Relaxed structures: Fm-3m HoTe(100) on Fd-3m YNi2(111)

6 cells of HoTe(100) on 5 of YNi2(111), with [01-1] along [1-21]; the film is strained by +1.0% and −2.8% in the plane and +0.4% along its normal. The learned potential PET-MAD placed the film on the substrate, for up to three pairs of terminations. DFT then relaxed up to 6 Å on each side of the interface, with the rest of the substrate held and the rest of the film rigid, and the same atoms of each slab alone.

The interface (24 Ho, 60 Ni, 24 Te and 30 Y atoms), relaxed in r2SCAN+rVV10:
138
Lattice="0 8.6969 0 -12.5528 -4.3484 0 0 0 38.4" pbc="T T F"
Y -12.54 -1.449 7.23
Y -7.519 -1.449 7.23
Y -10.03 2.899 7.23
Y -5.008 2.899 7.23
Y -2.498 7.248 7.23
Ni -11.3 -3.627 8.746
Ni -10.04 -1.453 8.747
Ni -5.019 -1.453 8.747
Ni -11.299 0.725 8.746
Ni -8.789 0.721 8.746
Ni -6.278 0.725 8.746
Ni -3.768 0.721 8.746
Ni -1.257 0.725 8.746
Ni -12.551 2.896 8.747
Ni -7.53 2.896 8.747
Ni -2.509 2.896 8.747
Ni -8.788 5.073 8.746
Ni -6.279 5.069 8.746
Ni -3.767 5.073 8.746
Ni -1.257 5.069 8.746
Y -12.551 -1.451 10.274
Y -7.53 -1.451 10.274
Y -10.041 2.898 10.274
Y -5.02 2.898 10.274
Y -2.509 7.246 10.274
Ni -10.042 -2.899 10.769
Ni -7.532 1.449 10.769
Ni -2.51 1.449 10.769
Ni -5.021 5.798 10.769
Ni 0 5.798 10.769
Y -10.043 -0.002 11.28
Y -5.022 -0.002 11.28
Y -7.532 4.346 11.28
Y -2.511 4.346 11.28
Y -0.001 8.695 11.28
Ni -11.298 -2.174 12.805
Ni -8.787 -2.174 12.805
Ni -6.276 -2.174 12.805
Ni -7.532 0 12.805
Ni -2.511 0 12.805
Ni -11.298 2.174 12.805
Ni -8.787 2.174 12.805
Ni -6.276 2.174 12.805
Ni -3.766 2.174 12.805
Ni -1.255 2.174 12.805
Ni -10.042 4.348 12.805
Ni -5.021 4.348 12.805
Ni 0 4.348 12.805
Ni -3.766 6.523 12.805
Ni -1.255 6.523 12.805
Y -4.912 0.079 14.33
Y -0.108 0.079 14.329
Y -2.509 4.209 14.35
Y -10.043 -0.028 14.36
Y -7.527 4.322 14.36
Ni -7.555 -1.465 14.834
Ni -10.017 2.884 14.834
Ni -2.511 7.234 14.809
Ni -5.016 2.9 14.868
Ni -0.005 2.9 14.868
Y -12.547 1.442 15.326
Y -5.024 5.789 15.327
Y -10.043 -2.925 15.379
Y -7.529 1.423 15.379
Y -2.51 1.486 16.095
Ni -3.902 -0.797 16.747
Ni -1.118 7.9 16.743
Ni -6.364 -0.749 16.829
Ni -10.035 1.381 16.846
Ni -11.209 3.594 16.828
Ni -7.538 5.731 16.846
Ni -2.51 5.866 16.821
Ni -12.422 -2.918 16.895
Ni -8.808 -0.82 16.934
Ni -5.151 1.434 16.897
Ni -8.764 3.532 16.93
Ni -3.798 3.764 16.938
Ni -1.223 3.763 16.937
Ni -11.322 -0.776 16.977
Ni -6.252 3.575 16.979
Y -12.27 1.532 18.516
Y -5.299 5.884 18.512
Y -9.828 -3.088 18.561
Y -7.75 1.27 18.561
Ni -5.07 -0.083 18.776
Ni -12.502 4.263 18.771
Ni -2.508 4.591 18.821
Y -2.508 -0.814 18.992
Ni -10.049 -0.23 18.971
Ni -7.516 4.125 18.973
Ho -4.478 2.542 19.243
Ho -0.538 2.538 19.242
Te -10.883 1.107 21.217
Te -6.662 5.447 21.222
Te -2.495 5.581 21.155
Te -10.93 -2.915 21.436
Te -2.508 1.291 21.441
Te -6.627 1.428 21.429
Ho -8.671 -0.917 21.452
Ho -8.882 3.441 21.461
Ho -0.257 7.821 21.544
Ho -4.745 -0.885 21.551
Ho -10.849 1.207 24.207
Ho -2.5 5.489 24.179
Ho -6.706 5.554 24.21
Ho -10.849 -3.183 24.347
Ho -6.706 1.167 24.341
Ho -2.502 1.209 24.366
Te -8.794 -0.981 24.598
Te -4.572 -1.011 24.647
Te -8.76 3.367 24.6
Te -0.432 7.684 24.646
Te -4.607 3.376 24.673
Te -0.393 3.375 24.67
Te -10.871 -3.134 27.361
Te -10.871 1.215 27.361
Te -6.686 1.215 27.361
Te -2.502 1.214 27.361
Te -6.686 5.563 27.361
Te -2.502 5.563 27.361
Ho -8.779 -0.963 27.996
Ho -4.595 -0.963 27.996
Ho -8.779 3.386 27.996
Ho -4.595 3.386 27.996
Ho -0.411 3.386 27.996
Ho -0.411 7.734 27.996
Ho -10.872 -3.133 30.349
Ho -10.872 1.216 30.349
Ho -6.688 1.216 30.349
Ho -2.503 1.216 30.349
Ho -6.688 5.564 30.349
Ho -2.503 5.564 30.349
Te -8.78 -0.959 31.107
Te -4.595 -0.959 31.107
Te -8.78 3.39 31.107
Te -4.595 3.39 31.107
Te -0.411 3.39 31.107
Te -0.411 7.738 31.107

The strained slab of Fm-3m HoTe(100) alone (24 Ho and 24 Te atoms), relaxed in r2SCAN+rVV10:
48
Lattice="0 8.6969 0 -12.5528 -4.3484 0 0 0 24" pbc="T T F"
Te -10.872 -3.168 6.965
Te -10.872 1.18 6.965
Te -6.687 1.18 6.965
Te -2.503 1.18 6.965
Te -6.687 5.529 6.965
Te -2.503 5.529 6.965
Ho -8.78 -0.994 7.725
Ho -4.595 -0.994 7.725
Ho -8.78 3.355 7.725
Ho -4.595 3.355 7.725
Ho -0.411 3.355 7.725
Ho -0.411 7.703 7.725
Ho -10.872 -3.168 10.058
Ho -10.872 1.18 10.058
Ho -6.688 1.18 10.058
Ho -2.503 1.18 10.058
Ho -6.688 5.529 10.058
Ho -2.503 5.529 10.058
Te -8.78 -0.993 10.719
Te -4.596 -0.993 10.719
Te -8.78 3.355 10.719
Te -4.596 3.355 10.719
Te -0.411 3.355 10.719
Te -0.411 7.704 10.719
Te -10.872 -3.163 13.33
Te -10.872 1.185 13.33
Te -6.688 1.186 13.33
Te -2.504 1.186 13.33
Te -6.688 5.534 13.33
Te -2.504 5.534 13.33
Ho -8.781 -0.992 13.965
Ho -4.596 -0.992 13.965
Ho -8.781 3.357 13.965
Ho -4.596 3.357 13.965
Ho -0.412 3.357 13.965
Ho -0.412 7.705 13.965
Ho -10.874 -3.162 16.318
Ho -10.874 1.187 16.318
Ho -6.689 1.187 16.318
Ho -2.505 1.187 16.318
Ho -6.689 5.535 16.318
Ho -2.505 5.535 16.318
Te -8.781 -0.988 17.076
Te -4.597 -0.988 17.076
Te -8.781 3.361 17.076
Te -4.597 3.361 17.076
Te -0.412 3.361 17.076
Te -0.412 7.709 17.076

The interface (24 Ho, 60 Ni, 24 Te and 30 Y atoms), relaxed in r2SCAN+rVV10:
138
Lattice="0 8.6969 0 -12.5528 -4.3484 0 0 0 38.4" pbc="T T F"
Ni -11.307 -3.631 7.538
Ni -10.045 -1.443 7.537
Ni -5.024 -1.443 7.537
Ni -11.293 0.718 7.537
Ni -8.796 0.717 7.538
Ni -6.272 0.719 7.537
Ni -3.775 0.717 7.538
Ni -1.251 0.719 7.537
Ni -7.534 2.905 7.537
Ni -2.513 2.905 7.537
Ni -8.783 5.067 7.537
Ni -6.285 5.066 7.538
Ni -3.761 5.067 7.537
Ni -1.264 5.066 7.538
Ni -0.003 7.254 7.537
Y -7.532 -1.451 8.6
Y -10.043 2.897 8.6
Y -5.022 2.897 8.6
Y -0.001 2.897 8.6
Y -2.511 7.245 8.6
Ni -10.043 -2.9 9.478
Ni -7.532 1.448 9.478
Ni -2.511 1.448 9.478
Ni -5.022 5.796 9.478
Ni -0.001 5.796 9.478
Y -10.043 -0.002 9.924
Y -5.022 -0.002 9.924
Y -7.532 4.346 9.924
Y -2.511 4.346 9.924
Y -0.001 8.695 9.924
Ni -11.31 -2.168 11.459
Ni -8.778 -2.168 11.458
Ni -6.289 -2.168 11.459
Ni -7.532 -0.014 11.459
Ni -2.511 -0.014 11.459
Ni -11.288 2.181 11.458
Ni -8.8 2.181 11.459
Ni -6.267 2.18 11.458
Ni -3.778 2.181 11.459
Ni -1.246 2.18 11.458
Ni -10.043 4.334 11.459
Ni -5.022 4.334 11.459
Ni -0.001 4.334 11.459
Ni -3.756 6.529 11.458
Ni -1.268 6.529 11.459
Y -12.536 -4.334 12.995
Y -10.042 -0.02 13.002
Y -5.015 -0.005 12.998
Y -2.517 4.344 12.998
Y -7.552 4.362 12.997
Ni -12.55 -1.442 13.505
Ni -7.535 -1.444 13.505
Ni -10.043 2.905 13.495
Ni -5.025 2.899 13.489
Ni -2.508 7.247 13.489
Y -2.496 1.449 13.987
Y -7.528 1.456 13.956
Y -5.037 5.795 13.985
Y -0.002 5.805 13.952
Y -10.044 -2.896 14.065
Ni -3.736 -0.753 15.546
Ni -10.039 1.441 15.526
Ni -5.043 1.443 15.536
Ni -6.293 3.611 15.545
Ni -3.787 3.594 15.547
Ni -2.481 5.792 15.536
Ni -1.234 7.961 15.546
Ni -11.295 -0.77 15.592
Ni -8.782 -0.77 15.594
Ni -6.259 -0.745 15.57
Ni -0.005 1.455 15.575
Ni -11.272 3.62 15.566
Ni -8.809 3.619 15.567
Ni -1.267 3.604 15.572
Ni -7.523 5.803 15.576
Y -12.439 1.338 16.964
Y -7.641 1.335 16.972
Y -2.63 1.396 17.048
Y -4.888 5.745 17.04
Y -10.036 -2.896 17.232
Ni -12.48 -4.303 17.572
Ni -10.039 -0.034 17.64
Ni -4.89 -0.008 17.614
Ni -2.632 4.341 17.62
Ni -7.6 4.389 17.572
Y -7.295 -1.462 18.116
Y -10.044 2.775 18.146
Y -5.321 2.807 18.063
Y -0.215 2.89 18.113
Y -2.202 7.152 18.072
Ho -12.22 -4.112 20.239
Ho -7.876 4.584 20.237
Ho -4.01 0.314 20.27
Ho -3.545 4.67 20.28
Te -10.051 -1.834 20.716
Ho -12.126 0.546 20.732
Ho -7.98 0.541 20.734
Te -5.927 -1.891 21.046
Te -1.625 2.457 21.036
Te -5.746 2.627 21.162
Te -10.05 2.677 21.192
Te -1.805 6.98 21.166
Ho -10.051 -1.813 23.811
Ho -5.877 -1.795 24.046
Te -12.124 0.371 24.012
Te -7.976 0.37 24.015
Ho -1.669 2.554 24.041
Ho -10.051 2.562 24.118
Ho -5.886 2.555 24.109
Ho -1.66 6.902 24.11
Te -12.136 -3.954 24.231
Te -3.781 0.382 24.193
Te -7.965 4.742 24.232
Te -3.765 4.731 24.184
Te -10.051 -1.78 27.045
Te -5.867 -1.78 27.045
Te -10.051 2.569 27.045
Te -5.867 2.569 27.045
Te -1.682 2.569 27.045
Te -1.682 6.917 27.045
Ho -12.144 -3.957 27.68
Ho -12.144 0.392 27.68
Ho -7.959 0.392 27.68
Ho -3.775 0.392 27.68
Ho -7.959 4.74 27.68
Ho -3.775 4.74 27.68
Ho -10.052 -1.779 30.033
Ho -5.868 -1.779 30.033
Ho -10.052 2.57 30.033
Ho -5.868 2.57 30.033
Ho -1.684 2.57 30.033
Ho -1.684 6.918 30.033
Te -12.144 -3.953 30.791
Te -12.144 0.396 30.791
Te -7.96 0.396 30.791
Te -3.776 0.396 30.791
Te -7.96 4.744 30.791
Te -3.776 4.744 30.791

The interface (24 Ho, 60 Ni, 24 Te and 30 Y atoms), relaxed in r2SCAN+rVV10:
138
Lattice="0 8.6969 0 -12.5528 -4.3484 0 0 0 38.4" pbc="T T F"
Ni -12.549 -4.346 7.056
Y -12.548 -1.455 7.14
Y -7.527 -1.455 7.14
Ni -10.038 0.003 7.056
Ni -5.017 0.003 7.056
Y -10.037 2.894 7.14
Y -5.016 2.894 7.14
Ni -7.527 4.351 7.056
Ni -2.506 4.351 7.056
Y -2.506 7.242 7.14
Ni -11.281 -3.615 8.884
Ni -10.042 -1.471 8.883
Ni -5.021 -1.471 8.883
Ni -11.316 0.733 8.883
Ni -8.77 0.734 8.884
Ni -6.295 0.733 8.883
Ni -3.749 0.734 8.884
Ni -1.274 0.733 8.883
Ni -7.531 2.877 8.883
Ni -2.51 2.877 8.883
Ni -8.806 5.082 8.883
Ni -6.26 5.082 8.884
Ni -3.785 5.082 8.883
Ni -1.238 5.082 8.884
Ni 0.001 7.226 8.883
Y -7.532 -1.452 10.337
Y -10.042 2.897 10.337
Y -5.021 2.897 10.337
Y 0 2.897 10.337
Y -2.511 7.245 10.337
Ni -10.042 -2.9 10.915
Ni -7.532 1.449 10.915
Ni -2.511 1.449 10.915
Ni -5.021 5.797 10.915
Ni 0 5.797 10.915
Y -10.043 -0.003 11.38
Y -5.021 -0.003 11.38
Y -7.532 4.345 11.38
Y -2.511 4.345 11.38
Y 0 8.694 11.38
Ni -11.298 -2.174 12.93
Ni -8.787 -2.174 12.93
Ni -6.276 -2.174 12.93
Ni -7.532 0 12.93
Ni -2.511 0 12.93
Ni -11.298 2.174 12.93
Ni -8.787 2.174 12.93
Ni -6.276 2.174 12.93
Ni -3.766 2.174 12.93
Ni -1.255 2.174 12.93
Ni -10.042 4.348 12.93
Ni -5.021 4.348 12.93
Ni 0 4.348 12.93
Ni -3.766 6.523 12.93
Ni -1.255 6.523 12.93
Y -10.036 0.006 14.442
Y -2.527 4.35 14.445
Y -0.007 8.691 14.449
Y -5.03 -0.007 14.455
Y -7.53 4.337 14.452
Ni -7.532 -1.447 14.99
Ni -10.041 2.906 14.977
Ni -5.026 2.896 14.994
Ni -0.005 2.898 14.979
Ni -2.517 7.253 14.98
Y -10.045 -2.893 15.452
Y -7.517 1.449 15.512
Y -2.528 1.457 15.455
Y -5.044 5.796 15.501
Y -0.008 5.785 15.478
Ni -10.113 1.433 16.936
Ni -2.508 5.784 16.942
Ni -11.306 -0.73 16.976
Ni -8.815 -0.741 16.969
Ni -6.289 -0.725 16.992
Ni -3.783 -0.734 16.987
Ni -5.035 1.429 16.978
Ni -0.012 1.427 16.951
Ni -11.327 3.61 16.965
Ni -8.808 3.621 16.993
Ni -6.301 3.62 16.982
Ni -3.776 3.622 16.989
Ni -1.267 3.613 16.978
Ni -7.544 5.776 16.96
Ni -1.261 7.967 16.978
Y -10.091 -2.93 18.525
Y -2.478 1.413 18.51
Y -7.922 1.438 18.598
Y -4.83 5.81 18.609
Y -0.148 5.819 18.598
Te -2.455 5.932 21.073
Te -10.735 1.57 21.162
Te -6.646 5.924 21.219
Te -10.856 -2.759 21.429
Te -6.578 1.589 21.363
Te -2.427 1.579 21.496
Ho -8.694 -0.605 22.023
Ho -4.538 -0.636 22
Ho -8.705 3.766 22.015
Ho -4.523 3.798 22.016
Ho -0.355 3.823 22.008
Ho -0.336 8.033 21.989
Ho -2.431 5.925 24.213
Ho -10.82 1.586 24.261
Ho -6.604 5.928 24.298
Ho -10.783 -2.783 24.43
Ho -6.639 1.576 24.39
Ho -2.439 1.58 24.476
Te -8.716 -0.59 25.013
Te -4.525 -0.613 25
Te -8.71 3.744 25.013
Te -4.531 3.767 25.007
Te -0.339 3.766 25.001
Te -0.348 8.084 24.994
Te -10.809 -2.772 27.623
Te -10.809 1.576 27.623
Te -6.625 1.577 27.623
Te -2.441 1.577 27.623
Te -6.625 5.925 27.623
Te -2.441 5.925 27.623
Ho -8.718 -0.6 28.259
Ho -4.534 -0.601 28.259
Ho -8.718 3.748 28.259
Ho -4.534 3.748 28.259
Ho -0.349 3.748 28.259
Ho -0.349 8.096 28.259
Ho -10.811 -2.771 30.611
Ho -10.811 1.578 30.611
Ho -6.627 1.578 30.611
Ho -2.442 1.578 30.611
Ho -6.627 5.926 30.611
Ho -2.442 5.926 30.611
Te -8.718 -0.597 31.369
Te -4.534 -0.597 31.369
Te -8.718 3.752 31.369
Te -4.534 3.752 31.369
Te -0.35 3.752 31.369
Te -0.35 8.1 31.369
